Relaxed crystal structures

Sm2Pd2Pb (P4/mbm), relaxed in r2SCAN:
{"group": "P4/mbm", "cell": {"a": 7.928, "c": 3.719}, "sites": [["Sm", "4g", 0.1754, 0.6754, 0], ["Pd", "4h", 0.3763, 0.8763, 0.5], ["Pb", "2b", 0, 0, 0.5]]}

La2RuZnPb (Pmc21), relaxed in r2SCAN:
{"group": "Pmc2_1", "cell": {"a": 4.055, "b": 7.836, "c": 8.055}, "sites": [["La", "2a", 0, 0.9503, 0.685], ["La", "2a", 0, 0.5934, 0.2999], ["Ru", "2b", 0.5, 0.1473, 0.8389], ["Zn", "2b", 0.5, 0.3452, 0.0931], ["Pb", "2b", 0.5, 0.7555, -0.0113]]}

Th2Ir2Pb (P4/mbm), relaxed in r2SCAN:
{"group": "P4/mbm", "cell": {"a": 7.936, "c": 3.748}, "sites": [["Th", "4g", 0.1685, 0.6685, 0], ["Ir", "4h", 0.3679, 0.8679, 0.5], ["Pb", "2b", 0, 0, 0.5]]}

La2RhCuPb (Pmc21), relaxed in r2SCAN:
{"group": "Pmc2_1", "cell": {"a": 3.932, "b": 7.925, "c": 7.844}, "sites": [["La", "2a", 0, 0.9451, 0.68], ["La", "2a", 0, 0.5863, 0.3235], ["Rh", "2b", 0.5, 0.1427, 0.8799], ["Cu", "2b", 0.5, 0.3576, 0.1285], ["Pb", "2b", 0.5, 0.7433, -0.0037]]}

Th4Rh4PbSn (P4/m), relaxed in r2SCAN:
{"group": "P4/m", "cell": {"a": 7.813, "c": 3.786}, "sites": [["Th", "4j", 0.1765, 0.669, 0], ["Rh", "4k", 0.3728, 0.8623, 0.5], ["Pb", "1b", 0, 0, 0.5], ["Sn", "1d", 0.5, 0.5, 0.5]]}

Zr2Rh2Pb (P4/mbm), relaxed in r2SCAN:
{"group": "P4/mbm", "cell": {"a": 7.657, "c": 3.261}, "sites": [["Zr", "4g", 0.1647, 0.6647, 0], ["Rh", "4h", 0.3706, 0.8706, 0.5], ["Pb", "2b", 0, 0, 0.5]]}

Th2RuPdPb (Pmc21), relaxed in PBEsol:
{"group": "Pmc2_1", "cell": {"a": 3.736, "b": 7.815, "c": 7.862}, "sites": [["Th", "2a", 0, 0.9355, 0.677], ["Th", "2a", 0, 0.5997, 0.3344], ["Ru", "2b", 0.5, 0.1238, 0.8776], ["Pd", "2b", 0.5, 0.3795, 0.1426], ["Pb", "2b", 0.5, 0.7462, 0.0002]]}

Th2RuPtPb (Pmc21), relaxed in r2SCAN:
{"group": "Pmc2_1", "cell": {"a": 3.773, "b": 7.851, "c": 8.066}, "sites": [["Th", "2a", 0, 0.9281, 0.677], ["Th", "2a", 0, 0.5923, 0.3211], ["Ru", "2b", 0.5, 0.1254, 0.8439], ["Pt", "2b", 0.5, 0.3702, 0.122], ["Pb", "2b", 0.5, 0.7579, -0.0015]]}

Th4Rh4PbSn (Pmmm), relaxed in r2SCAN:
{"group": "Pmmm", "cell": {"a": 4.076, "b": 15.407, "c": 3.82}, "sites": [["Th", "2p", 0.5, 0.1457, 0.5], ["Th", "2n", 0, 0.3624, 0.5], ["Rh", "2m", 0, 0.186, 0], ["Rh", "2o", 0.5, 0.3209, 0], ["Pb", "1a", 0, 0, 0], ["Sn", "1f", 0.5, 0.5, 0]]}

Th4Rh4PbSn (Pmmm), relaxed in r2SCAN:
{"group": "Pmmm", "cell": {"a": 4.703, "b": 5.968, "c": 8.147}, "sites": [["Th", "2s", 0.5, 0, 0.2985], ["Th", "2r", 0, 0.5, 0.2031], ["Rh", "2n", 0, 0.2358, 0.5], ["Rh", "2o", 0.5, 0.2703, 0], ["Pb", "1a", 0, 0, 0], ["Sn", "1h", 0.5, 0.5, 0.5]]}
